Relaxed crystal structures

K3FeF6 (Fm-3m), relaxed in r2SCAN+U:
{"group": "Fm-3m", "cell": {"a": 8.787}, "sites": [["K", "8c", 0.25, 0.25, 0.25], ["K", "4a", 0, 0, 0], ["Fe", "4b", 0.5, 0.5, 0.5], ["F", "24e", 0.28, 0, 0]]}

Cs2LiFeF6 (Fm-3m), relaxed in r2SCAN+U:
{"group": "Fm-3m", "cell": {"a": 8.565}, "sites": [["Cs", "8c", 0.25, 0.25, 0.25], ["Li", "4a", 0, 0, 0], ["Fe", "4b", 0.5, 0.5, 0.5], ["F", "24e", 0.2699, 0, 0]]}

K2MnFeF6 (Immm), relaxed in r2SCAN+U:
{"group": "Immm", "cell": {"a": 5.796, "b": 5.914, "c": 8.357}, "sites": [["K", "4i", 0, 0, 0.2516], ["Mn", "2b", 0, 0.5, 0.5], ["Fe", "2d", 0.5, 0, 0.5], ["F", "4j", 0.5, 0, 0.2496], ["F", "8n", 0.2444, 0.2506, 0]]}
